Relaxed structures from a DFT study of F on Se's site in free-standing monolayer InSe

They can include metastable forms and reference structures, such as a clean host or a free molecule. Learned potentials proposed many of the starting structures, and made any amorphous part.

A slab (FIn72Se71, charge +2, net moment 1 μB), relaxed in r2SCAN+rVV10:
144
Lattice="24.0428 0 0 -12.0214 20.8217 0 0 0 21" pbc="T T F"
Se 0.004 2.313 7.686
Se 4.044 2.305 7.858
Se 8.017 2.322 7.939
Se 16.031 2.32 7.939
Se 20.004 2.303 7.859
Se -2.009 5.82 7.862
Se 2.014 5.82 7.858
Se 6.014 5.786 7.936
Se 18.033 5.786 7.936
Se -4.009 9.253 7.942
Se 0.003 9.275 7.905
Se 4.015 9.253 7.941
Se -8.018 16.193 7.942
Se 8.022 16.192 7.941
Se 12.024 16.194 7.939
Se -9.99 19.641 7.861
Se 9.993 19.641 7.859
Se -5.992 19.656 7.905
Se 5.997 19.655 7.904
Se 12.024 2.324 7.951
Se 10.015 5.778 7.983
Se 14.032 5.778 7.984
Se 8.007 9.255 7.986
Se 12.024 9.255 8.041
Se 16.041 9.255 7.987
Se -6.015 12.722 7.953
Se -2.011 12.72 7.966
Se 2.017 12.72 7.965
Se 6.02 12.721 7.953
Se 10.016 12.734 7.988
Se 14.031 12.734 7.988
Se -4.014 16.188 7.967
Se 0.003 16.195 8.019
Se 4.019 16.188 7.964
Se -2 19.678 7.967
Se 2.005 19.677 7.964
In 0.001 0.031 8.984
In -1.972 3.454 8.982
In 1.98 3.457 8.984
In 0.004 6.956 9.146
In -8 20.817 9.145
In 8.005 20.815 9.146
In 8 0.012 9.213
In 12.025 0.021 9.232
In 16.047 0.01 9.211
In 6.009 3.472 9.202
In 10.017 3.454 9.242
In 14.031 3.453 9.242
In 18.039 3.472 9.2
In -4.003 6.938 9.203
In 4.008 6.939 9.202
In 8.003 6.933 9.239
In 16.045 6.933 9.239
In -5.989 10.418 9.244
In -2 10.394 9.215
In 2.007 10.395 9.215
In 5.995 10.419 9.245
In -7.996 13.895 9.245
In -4.02 13.872 9.235
In 0.004 13.851 9.227
In 4.026 13.873 9.235
In 8.001 13.895 9.245
In 12.023 13.899 9.241
In -10.018 17.356 9.205
In -6.024 17.362 9.214
In -2.027 17.367 9.225
In 2.034 17.366 9.225
In 6.028 17.361 9.213
In 10.022 17.356 9.203
In 12.023 6.912 9.251
In 9.995 10.426 9.252
In 14.052 10.426 9.252
In 0 0.014 11.777
In -1.987 3.462 11.775
In 1.994 3.466 11.776
In 4.009 0.002 11.926
In 20.038 0 11.927
In 0.004 6.943 11.927
In 7.988 0.014 11.999
In 12.025 0.022 12.019
In 16.059 0.012 11.998
In 5.965 3.47 11.992
In 10.002 3.452 12.029
In 14.045 3.451 12.028
In 18.081 3.469 11.991
In -3.979 6.902 11.994
In 3.983 6.902 11.993
In 7.992 6.927 12.028
In 12.023 6.909 12.043
In 16.056 6.927 12.029
In -5.98 10.407 12.031
In -1.996 10.382 12.001
In 2.003 10.383 12.001
In 5.986 10.408 12.031
In 9.992 10.428 12.045
In 14.055 10.428 12.045
In 0.004 13.847 12.02
In -8.002 13.909 12.032
In -4.021 13.871 12.022
In 4.026 13.872 12.021
In 8.006 13.909 12.031
In 12.023 13.912 12.031
In -10.037 17.396 11.995
In -6.032 17.372 12
In -2.03 17.369 12.019
In 2.037 17.368 12.019
In 6.036 17.37 11.999
In 10.041 17.395 11.994
F 0.001 2.316 12.284
Se 3.869 2.316 13.199
Se 20.178 2.315 13.198
Se -1.93 5.663 13.197
Se 1.936 5.664 13.201
Se 0.004 16.196 13.226
Se -10.086 19.789 13.199
Se 10.089 19.787 13.201
Se 7.959 2.318 13.286
Se 12.024 2.32 13.311
Se 16.089 2.316 13.284
Se 5.977 5.764 13.288
Se 10.001 5.772 13.295
Se 14.046 5.771 13.294
Se 18.071 5.763 13.288
Se -3.976 9.204 13.287
Se 0.003 9.206 13.27
Se 3.982 9.204 13.287
Se 7.995 9.245 13.295
Se 16.053 9.245 13.294
Se 12.024 9.254 13.254
Se -6.012 12.723 13.314
Se -2.008 12.7 13.275
Se 2.014 12.7 13.275
Se 6.017 12.723 13.314
Se 10.017 12.749 13.295
Se 14.03 12.749 13.295
Se -8.042 16.246 13.288
Se -4.03 16.202 13.272
Se 4.035 16.201 13.275
Se 8.046 16.246 13.287
Se 12.023 16.239 13.291
Se -6.051 19.692 13.268
Se -2.019 19.686 13.269
Se 2.024 19.685 13.271
Se 6.055 19.69 13.268

A slab (FIn72Se71, charge +1), relaxed in r2SCAN+rVV10:
144
Lattice="24.0428 0 0 -12.0214 20.8217 0 0 0 21" pbc="T T F"
Se 0.002 2.313 7.691
Se 4.046 2.303 7.863
Se 8.022 2.317 7.947
Se 16.023 2.316 7.946
Se 20 2.303 7.863
Se -2.012 5.821 7.863
Se 2.014 5.821 7.863
Se 6.022 5.79 7.936
Se 18.022 5.79 7.936
Se -4.012 9.259 7.948
Se 0.001 9.282 7.904
Se 4.014 9.259 7.947
Se -2.005 12.731 7.943
Se 2.007 12.731 7.943
Se -8.013 16.188 7.948
Se -4.002 16.19 7.943
Se 0.001 16.195 7.946
Se 4.003 16.19 7.943
Se 8.014 16.188 7.947
Se 12.023 16.183 7.936
Se -9.989 19.638 7.862
Se 9.991 19.639 7.863
Se -5.986 19.651 7.904
Se -1.996 19.664 7.943
Se 1.998 19.664 7.942
Se 5.988 19.651 7.903
Se 12.023 2.318 7.96
Se 10.022 5.786 7.965
Se 14.023 5.786 7.965
Se 8.019 9.256 7.966
Se 12.022 9.255 7.974
Se 16.026 9.256 7.966
Se -6.013 12.723 7.961
Se 6.015 12.723 7.961
Se 10.019 12.721 7.966
Se 14.026 12.721 7.966
In 0.001 0.027 8.987
In -1.977 3.456 8.983
In 1.981 3.457 8.986
In 0.001 6.966 9.143
In -7.993 20.809 9.143
In 7.994 20.809 9.144
In 12.022 -0.001 9.227
In 6.016 3.476 9.199
In 10.022 3.473 9.237
In 14.023 3.473 9.237
In 18.028 3.476 9.197
In 4.015 6.942 9.199
In 8.02 6.944 9.235
In 12.022 6.942 9.249
In 16.024 6.944 9.236
In 20.029 6.942 9.199
In -6.013 10.413 9.238
In -2.001 10.419 9.209
In 2.003 10.419 9.209
In 6.015 10.412 9.237
In 10.02 10.411 9.249
In 14.025 10.411 9.249
In -8.014 13.878 9.238
In -4.005 13.882 9.228
In 0.001 13.883 9.222
In 4.007 13.882 9.227
In 8.016 13.878 9.238
In 12.022 13.876 9.236
In -6.002 17.349 9.208
In 6.004 17.349 9.208
In 10.021 17.344 9.198
In 14.023 17.345 9.2
In -2.001 17.351 9.222
In 2.003 17.351 9.222
In -4 20.816 9.208
In 4.002 20.816 9.208
In 0.003 0.015 11.779
In -1.997 3.466 11.776
In 1.994 3.463 11.777
In 0.001 6.951 11.925
In -8.004 20.817 11.925
In 8.006 20.817 11.926
In 12.022 0 12.012
In 5.975 3.474 11.988
In 10.008 3.47 12.024
In 14.037 3.47 12.024
In 18.068 3.474 11.987
In 3.992 6.907 11.988
In 8.01 6.938 12.022
In 12.022 6.939 12.035
In 16.034 6.939 12.023
In 20.052 6.908 11.988
In -6.004 10.402 12.024
In -1.996 10.408 11.994
In 1.998 10.407 11.994
In 6.006 10.402 12.024
In 10.017 10.413 12.036
In 14.028 10.413 12.036
In -8.019 13.891 12.024
In -4.006 13.881 12.013
In 0.001 13.88 12.008
In 4.008 13.881 12.013
In 8.021 13.892 12.024
In 12.023 13.888 12.023
In -10.038 17.383 11.989
In -6.009 17.359 11.994
In -2.004 17.352 12.008
In 2.006 17.352 12.008
In 6.012 17.358 11.994
In 10.04 17.383 11.987
In -4.012 20.818 11.993
In 4.014 20.818 11.993
F 0.004 2.311 12.29
Se 3.875 2.313 13.193
Se 20.169 2.313 13.192
Se -1.935 5.669 13.192
Se 1.937 5.668 13.192
Se -10.082 19.782 13.194
Se 10.086 19.782 13.192
Se 7.966 2.312 13.269
Se 12.022 2.313 13.291
Se 16.078 2.312 13.269
Se 5.985 5.769 13.281
Se 10.008 5.78 13.303
Se 14.036 5.78 13.303
Se 18.06 5.768 13.28
Se -3.98 9.213 13.269
Se 0.001 9.217 13.26
Se 3.982 9.212 13.269
Se 8.006 9.248 13.303
Se 16.038 9.248 13.304
Se 12.022 9.254 13.309
Se -6.009 12.725 13.292
Se -2.001 12.712 13.282
Se 2.003 12.712 13.281
Se 6.011 12.725 13.292
Se 10.02 12.736 13.303
Se 14.025 12.736 13.304
Se -8.036 16.239 13.269
Se -4.016 16.202 13.281
Se 0.001 16.195 13.283
Se 4.018 16.202 13.281
Se 8.038 16.239 13.269
Se 12.022 16.226 13.281
Se -6.041 19.684 13.26
Se -2.014 19.67 13.281
Se 2.016 19.67 13.281
Se 6.043 19.683 13.26

A slab (FIn72Se71, net moment 1 μB), relaxed in r2SCAN+rVV10:
144
Lattice="24.0428 0 0 -12.0214 20.8217 0 0 0 21" pbc="T T F"
Se -0.047 2.345 7.778
Se 19.985 2.294 7.773
Se -2.007 5.846 7.769
Se 18.021 5.796 7.843
Se 4.013 2.31 7.852
Se 8.011 2.318 7.871
Se 12.012 2.318 7.87
Se 16.008 2.317 7.856
Se 2 5.794 7.859
Se 6.003 5.793 7.884
Se 10.008 5.792 7.881
Se 14.012 5.793 7.866
Se 4.008 9.248 7.899
Se -4.016 9.278 7.857
Se 0.004 9.271 7.863
Se 8.008 9.262 7.894
Se 12.011 9.266 7.883
Se 16.018 9.27 7.866
Se -6.015 12.738 7.871
Se -2 12.734 7.87
Se 2.011 12.729 7.881
Se 6.015 12.728 7.902
Se 10.013 12.734 7.894
Se 14.017 12.738 7.882
Se -8.015 16.204 7.873
Se -4.002 16.198 7.871
Se 0.006 16.197 7.877
Se 4.012 16.194 7.881
Se 8.025 16.206 7.9
Se 12.014 16.206 7.887
Se -10.007 19.669 7.852
Se -6.001 19.664 7.863
Se -1.999 19.667 7.871
Se 2.002 19.665 7.871
Se 6.004 19.661 7.864
Se 10.012 19.672 7.86
In 4.017 -0.001 9.133
In 8.02 0.002 9.143
In 12.025 0.005 9.146
In 16.028 0.009 9.139
In 20.024 0.026 9.119
In -0.001 0.057 9.059
In 1.958 3.451 9.057
In 6.007 3.473 9.144
In 10.014 3.475 9.149
In 14.017 3.478 9.141
In 18.032 3.473 9.105
In 21.958 3.524 9.06
In -4.003 6.947 9.105
In -0.024 6.947 9.116
In 16.024 6.949 9.131
In -6.017 10.421 9.143
In -2.007 10.417 9.139
In -4.006 13.884 9.147
In -10.018 17.362 9.146
In -6.005 17.353 9.144
In -1.999 17.354 9.148
In 3.994 6.931 9.168
In 8.008 6.946 9.162
In 12.016 6.948 9.152
In 1.999 10.417 9.156
In 6.006 10.413 9.176
In 10.013 10.419 9.167
In 14.02 10.42 9.153
In -8.016 13.89 9.151
In 0.003 13.883 9.152
In 4.006 13.887 9.165
In 8.015 13.892 9.176
In 12.018 13.892 9.164
In 2.008 17.356 9.152
In 6.008 17.36 9.157
In 10.024 17.377 9.169
In 0.074 0.022 11.846
In 2.032 3.405 11.844
In 8.028 -0.001 11.928
In 12.034 0.005 11.932
In 16.042 0.014 11.924
In 20.048 0.049 11.906
In -1.864 3.393 11.885
In 6.02 3.468 11.929
In 10.023 3.473 11.934
In 14.032 3.477 11.926
In 18.059 3.479 11.891
In -3.994 6.917 11.891
In -0.033 6.913 11.903
In 8.004 6.944 11.948
In 12.018 6.947 11.937
In 16.026 6.948 11.915
In -6.008 10.409 11.927
In -2.004 10.4 11.924
In 1.995 10.402 11.939
In 14.022 10.419 11.938
In -8.01 13.884 11.936
In -4.001 13.876 11.932
In 0.005 13.877 11.938
In 4.007 13.886 11.95
In 12.018 13.897 11.949
In -5.998 17.348 11.929
In -10.007 17.355 11.931
In -1.994 17.351 11.933
In 2.014 17.356 11.938
In 6.017 17.37 11.94
In -7.99 20.813 11.919
In 3.969 6.893 11.956
In 5.999 10.402 11.961
In 10.011 10.42 11.953
In 8.02 13.904 11.962
In 10.044 17.417 11.958
F 0.651 1.945 12.658
Se 4.005 2.307 13.188
Se 8.018 2.311 13.207
Se 12.028 2.319 13.206
Se 16.047 2.33 13.186
Se 20.071 2.35 13.168
Se -2.011 5.741 13.169
Se 1.935 5.677 13.184
Se 6 5.773 13.219
Se 10.014 5.786 13.213
Se 14.027 5.791 13.201
Se 18.035 5.788 13.171
Se -4.007 9.236 13.185
Se -0.005 9.223 13.194
Se 3.985 9.22 13.217
Se 8.01 9.254 13.23
Se 12.02 9.26 13.216
Se 16.027 9.257 13.202
Se -6.007 12.723 13.207
Se -1.999 12.714 13.206
Se 2.004 12.717 13.218
Se 6.011 12.729 13.225
Se 10.02 12.735 13.231
Se 14.026 12.735 13.214
Se -8.006 16.202 13.207
Se -3.998 16.192 13.207
Se 0.009 16.195 13.21
Se 4.018 16.205 13.219
Se 8.037 16.239 13.217
Se 12.03 16.218 13.22
Se -10.011 19.681 13.189
Se -5.997 19.662 13.205
Se -1.992 19.666 13.206
Se 2.02 19.674 13.205
Se 6.039 19.691 13.194
Se 10.081 19.786 13.185

A slab (FIn72Se71, net moment 1 μB), relaxed in r2SCAN+rVV10:
144
Lattice="24.0428 0 0 -12.0214 20.8217 0 0 0 21" pbc="T T F"
Se -0.001 2.315 7.751
Se 4.035 2.297 7.828
Se 20.008 2.295 7.83
Se -2.001 5.818 7.829
Se 2.003 5.817 7.831
Se -9.99 19.65 7.83
Se 9.99 19.65 7.833
Se 8.018 2.317 7.904
Se 12.022 2.316 7.913
Se 16.027 2.316 7.907
Se 6.014 5.787 7.894
Se 10.02 5.785 7.913
Se 14.025 5.785 7.914
Se 18.03 5.786 7.896
Se -4.01 9.255 7.906
Se 0.001 9.278 7.877
Se 4.011 9.256 7.906
Se 8.016 9.255 7.913
Se 12.022 9.254 7.917
Se 16.028 9.255 7.913
Se -6.012 12.723 7.912
Se -2.005 12.73 7.899
Se 2.006 12.731 7.9
Se 6.014 12.724 7.914
Se 10.018 12.723 7.913
Se 14.026 12.723 7.912
Se -8.015 16.192 7.904
Se -4.002 16.19 7.898
Se 0.001 16.195 7.902
Se 4.004 16.191 7.901
Se 8.016 16.192 7.907
Se 12.022 16.191 7.895
Se -5.99 19.654 7.873
Se -1.997 19.664 7.898
Se 1.999 19.664 7.9
Se 5.991 19.653 7.878
In 0 0.011 9.036
In -1.998 3.468 9.038
In 1.996 3.466 9.035
In 0 6.954 9.122
In -8.003 20.816 9.118
In 8.004 20.816 9.123
In 12.022 0 9.181
In 5.998 3.468 9.158
In 10.018 3.471 9.187
In 14.027 3.471 9.189
In 18.047 3.467 9.161
In -3.996 6.93 9.16
In 3.998 6.931 9.161
In 8.013 6.94 9.182
In 12.023 6.941 9.191
In 16.032 6.94 9.183
In -6.01 10.41 9.188
In -2.002 10.416 9.169
In 2.003 10.416 9.17
In 6.011 10.41 9.189
In 10.019 10.411 9.191
In 14.026 10.411 9.191
In -8.014 13.882 9.187
In -4.006 13.882 9.18
In 0 13.882 9.177
In 4.007 13.882 9.182
In 8.016 13.882 9.189
In 12.022 13.883 9.183
In -10.021 17.365 9.16
In -6.005 17.351 9.166
In -2.003 17.352 9.176
In 2.004 17.352 9.178
In 6.006 17.35 9.171
In 10.022 17.365 9.162
In -4.003 20.819 9.167
In 4.004 20.819 9.171
In -0.001 0.092 11.838
In -1.908 3.417 11.842
In 1.92 3.425 11.837
In 4.002 0.005 11.903
In 20.042 0.004 11.908
In 5.967 3.465 11.947
In 18.079 3.463 11.949
In -3.977 6.905 11.949
In 0.001 6.934 11.907
In 3.98 6.907 11.949
In -10.034 17.393 11.948
In 10.034 17.393 11.95
In 8.008 0.001 11.951
In 12.022 0.001 11.966
In 16.036 0.001 11.956
In 10.008 3.467 11.973
In 14.037 3.467 11.975
In 8.006 6.936 11.968
In 12.023 6.938 11.976
In 16.039 6.935 11.969
In -6.001 10.403 11.974
In -2 10.405 11.954
In 2.001 10.405 11.955
In 6.003 10.404 11.975
In 10.017 10.412 11.977
In 14.028 10.412 11.976
In -8.016 13.892 11.973
In -4.007 13.881 11.965
In 0.001 13.879 11.963
In 4.008 13.882 11.967
In 8.018 13.893 11.975
In 12.022 13.891 11.968
In -6.014 17.358 11.951
In -2.005 17.353 11.961
In 2.006 17.353 11.963
In 6.015 17.358 11.956
F 0.02 2.295 12.528
Se 3.906 2.315 13.178
Se 7.979 2.314 13.225
Se 12.022 2.314 13.243
Se 16.065 2.314 13.229
Se 20.139 2.315 13.181
Se -1.952 5.696 13.181
Se 1.955 5.698 13.182
Se 5.989 5.771 13.228
Se 10.011 5.782 13.246
Se 14.034 5.782 13.246
Se 18.057 5.771 13.229
Se -3.989 9.224 13.227
Se 0.001 9.225 13.218
Se 3.991 9.225 13.228
Se 8.01 9.249 13.246
Se 16.035 9.249 13.246
Se 12.022 9.254 13.249
Se -6.01 12.725 13.242
Se -2.002 12.717 13.236
Se 2.003 12.717 13.237
Se 6.011 12.725 13.244
Se 10.021 12.732 13.247
Se 14.024 12.732 13.246
Se -8.031 16.225 13.225
Se -4.014 16.201 13.234
Se 0 16.195 13.236
Se 4.014 16.2 13.238
Se 8.032 16.225 13.229
Se 12.022 16.221 13.228
Se -6.036 19.681 13.214
Se -2.011 19.669 13.235
Se 2.012 19.669 13.237
Se 6.037 19.68 13.22
Se -10.067 19.752 13.179
Se 10.068 19.751 13.183

A slab (FIn72Se71, charge -1), relaxed in r2SCAN+rVV10:
144
Lattice="24.0428 0 0 -12.0214 20.8217 0 0 0 21" pbc="T T F"
Se -0.041 2.346 7.848
Se 8.027 2.31 7.834
Se 12.02 2.307 7.83
Se 16.005 2.299 7.828
Se 19.995 2.273 7.765
Se -2.002 5.8 7.768
Se 10.03 5.8 7.843
Se 14.031 5.796 7.84
Se 18.037 5.785 7.84
Se 4.014 2.321 7.877
Se 2.02 5.773 7.871
Se 6.024 5.806 7.852
Se 0.002 9.243 7.867
Se -4.016 9.25 7.877
Se 4.014 9.251 7.878
Se 8.027 9.281 7.863
Se 12.03 9.282 7.865
Se 16.03 9.272 7.869
Se -6.028 12.734 7.896
Se -2.015 12.714 7.873
Se 1.997 12.709 7.876
Se 6.015 12.734 7.882
Se 10.025 12.757 7.886
Se 14.021 12.756 7.894
Se -8.04 16.224 7.905
Se -4.026 16.191 7.876
Se -0.015 16.177 7.87
Se 3.995 16.179 7.87
Se 8.02 16.215 7.894
Se 12.016 16.236 7.904
Se 1.984 19.646 7.851
Se 5.995 19.649 7.861
Se -10.033 19.708 7.894
Se -6.026 19.674 7.88
Se -2.019 19.656 7.863
Se 10.022 19.704 7.897
In 8.002 0.007 9.136
In 12.012 -0.001 9.121
In 20.019 0.024 9.143
In 1.949 3.437 9.114
In 18.047 3.441 9.076
In 6.03 3.482 9.11
In 10.026 3.475 9.104
In 14.023 3.472 9.104
In -3.968 6.903 9.116
In -0.027 6.901 9.11
In 4.009 6.93 9.147
In 16.045 6.94 9.12
In 8.029 6.959 9.123
In 12.037 6.956 9.119
In -2.004 10.393 9.143
In 1.997 10.392 9.149
In 6.015 10.416 9.147
In 10.028 10.439 9.145
In 14.034 10.433 9.15
In -0.011 13.865 9.147
In -2.017 17.344 9.142
In 1.991 17.34 9.138
In 5.996 17.353 9.148
In 3.995 20.814 9.117
In 3.991 0.014 9.178
In 21.939 3.505 9.175
In -6.006 10.41 9.159
In -8.021 13.913 9.175
In -4.012 13.879 9.155
In 3.997 13.873 9.151
In 8.015 13.905 9.162
In 12.022 13.928 9.17
In -10.035 17.419 9.19
In -6.021 17.365 9.159
In 10.014 17.413 9.178
In -0.002 0.067 9.253
In 7.996 0.004 11.922
In 18.033 3.443 11.861
In 2.224 3.474 11.899
In 6.126 3.49 11.888
In 10.061 3.478 11.887
In 14.029 3.471 11.887
In -3.914 6.795 11.907
In -0.015 6.825 11.898
In 4.024 6.923 11.933
In 16.057 6.938 11.903
In 8.045 6.967 11.906
In 12.048 6.959 11.903
In -5.984 10.379 11.944
In -2 10.359 11.927
In 1.986 10.361 11.933
In 6.016 10.413 11.932
In 10.035 10.444 11.929
In 14.042 10.436 11.934
In -4.011 13.867 11.939
In -0.015 13.851 11.932
In 3.988 13.857 11.935
In 8.014 13.91 11.947
In -2.021 17.338 11.926
In 1.985 17.334 11.923
In 5.985 17.337 11.931
In -6.029 17.367 11.944
In -0.016 20.818 11.906
In 3.978 20.814 11.903
In 7.957 20.814 11.942
In 3.953 0.035 11.968
In -0.218 0.564 12.039
In 22.209 3.038 11.964
In -8.026 13.929 11.961
In 12.024 13.941 11.954
In 10.02 17.444 11.964
In -10.08 17.517 11.977
F 1.041 2.166 13.011
Se -1.934 5.529 13.128
Se 8.091 2.322 13.19
Se 12.038 2.313 13.177
Se 16.008 2.31 13.16
Se 19.942 2.291 13.205
Se 4.189 2.354 13.217
Se 2.023 5.744 13.208
Se 6.061 5.798 13.184
Se 10.046 5.792 13.168
Se 14.041 5.784 13.17
Se 18.046 5.751 13.157
Se -3.984 9.157 13.175
Se -0.007 9.162 13.18
Se 4.016 9.239 13.203
Se 16.033 9.244 13.201
Se 8.035 9.271 13.198
Se 12.034 9.266 13.194
Se -6.019 12.714 13.206
Se -2.012 12.682 13.205
Se 1.986 12.683 13.205
Se 6.008 12.725 13.208
Se 10.023 12.749 13.215
Se 14.02 12.745 13.221
Se -4.021 16.186 13.209
Se -0.018 16.172 13.198
Se 3.978 16.17 13.205
Se 8.006 16.222 13.211
Se 12.008 16.246 13.235
Se -8.06 16.262 13.21
Se 5.946 19.64 13.202
Se -6.027 19.681 13.207
Se -2.016 19.659 13.186
Se 1.974 19.653 13.185
Se 9.984 19.741 13.232
Se -10.173 19.86 13.165

A slab (FIn72Se71, charge -2, net moment 1 μB), relaxed in r2SCAN+rVV10:
144
Lattice="24.0428 0 0 -12.0214 20.8217 0 0 0 21" pbc="T T F"
Se 20.02 2.285 7.733
Se -1.988 5.811 7.724
Se 0.015 2.31 7.761
Se 4.024 2.293 7.759
Se 8.021 2.314 7.788
Se 12.026 2.315 7.81
Se 16.031 2.313 7.815
Se 1.987 5.76 7.825
Se 5.992 5.794 7.806
Se 10.013 5.785 7.807
Se 14.027 5.782 7.807
Se 18.043 5.775 7.803
Se -4.008 9.248 7.814
Se 0.003 9.242 7.827
Se 4.001 9.24 7.838
Se 8.008 9.258 7.811
Se 12.018 9.255 7.809
Se 16.029 9.251 7.806
Se -6.012 12.717 7.811
Se -2.004 12.724 7.811
Se 2.003 12.721 7.825
Se 6.008 12.728 7.824
Se 10.01 12.727 7.813
Se 14.019 12.727 7.809
Se -8.014 16.187 7.79
Se -4.01 16.193 7.806
Se 0 16.194 7.818
Se 4.01 16.196 7.827
Se 8.024 16.211 7.844
Se 12.002 16.204 7.81
Se -10.004 19.66 7.779
Se -6.016 19.665 7.8
Se -2.005 19.665 7.807
Se 2.003 19.664 7.815
Se 6.023 19.668 7.834
Se 10.034 19.695 7.839
In 3.984 0.015 9.091
In 7.996 0.005 9.072
In 12.018 0 9.083
In 16.04 0.002 9.09
In 20.067 0.04 9.114
In 18.089 3.443 9.071
In -2.006 3.477 9.096
In 5.981 3.453 9.058
In 10.007 3.463 9.077
In 14.036 3.465 9.087
In -3.954 6.901 9.069
In -0.018 6.892 9.104
In 3.962 6.9 9.108
In 7.992 6.933 9.077
In 12.021 6.935 9.078
In 16.051 6.927 9.074
In -6.002 10.4 9.086
In -2 10.398 9.084
In 1.992 10.396 9.102
In 6 10.406 9.095
In 10.011 10.413 9.083
In 14.029 10.412 9.079
In -8.014 13.892 9.078
In -4.01 13.881 9.081
In -0.004 13.876 9.091
In 4.003 13.882 9.099
In 8.014 13.894 9.097
In 12.016 13.902 9.081
In -10.02 17.379 9.066
In -6.025 17.362 9.073
In -2.012 17.354 9.082
In 2.004 17.355 9.093
In 6.015 17.368 9.107
In 10.032 17.41 9.115
In 0.045 0.057 9.174
In 1.994 3.409 9.169
In 5.932 3.464 11.838
In -10.051 17.415 11.845
In 7.963 0.013 11.857
In 12.003 0.004 11.868
In 16.031 0.008 11.874
In 20.066 0.045 11.913
In 3.88 0.072 11.887
In -1.523 3.176 11.85
In 18.142 3.441 11.861
In 9.994 3.463 11.861
In 14.046 3.463 11.87
In -3.923 6.845 11.859
In -0.02 6.882 11.903
In 3.959 6.892 11.896
In 7.996 6.935 11.86
In 12.025 6.932 11.862
In 16.057 6.923 11.856
In -5.993 10.387 11.869
In -2.009 10.399 11.868
In 1.986 10.392 11.886
In 5.997 10.407 11.878
In 10.013 10.412 11.867
In 14.033 10.409 11.862
In -8.019 13.9 11.862
In -4.019 13.89 11.866
In -0.012 13.879 11.876
In 3.998 13.884 11.884
In 8.011 13.896 11.881
In 12.016 13.898 11.863
In -6.048 17.385 11.858
In -2.025 17.361 11.866
In 1.996 17.359 11.878
In 6.013 17.372 11.891
In 10.036 17.419 11.903
In -0.197 0.411 12.01
In 1.556 3.428 12.014
Se 7.982 2.328 13.119
Se 12.016 2.321 13.133
Se 16.061 2.326 13.126
Se 3.927 2.401 13.082
Se 20.15 2.358 13.12
Se -1.976 5.641 13.112
Se 6.014 5.779 13.135
Se 10.015 5.785 13.13
Se 14.033 5.786 13.134
Se 18.05 5.772 13.12
Se -3.998 9.208 13.121
Se -0.02 9.249 13.147
Se 4.004 9.25 13.146
Se 16.03 9.243 13.134
Se 8.014 9.252 13.141
Se 12.023 9.252 13.133
Se -6.018 12.717 13.131
Se -2.021 12.728 13.142
Se 10.017 12.722 13.142
Se 14.022 12.723 13.131
Se -8.04 16.209 13.123
Se -4.034 16.21 13.13
Se -0.018 16.201 13.141
Se 12.025 16.191 13.142
Se -10.137 19.689 13.077
Se -6.071 19.697 13.113
Se -2.035 19.677 13.131
Se 1.987 19.674 13.145
Se 1.986 5.817 13.236
Se 1.991 12.725 13.151
Se 6.006 12.727 13.152
Se 3.996 16.199 13.154
Se 8.017 16.202 13.15
Se 5.997 19.679 13.155
Se 9.983 19.67 13.239
F 1.025 1.713 13.276
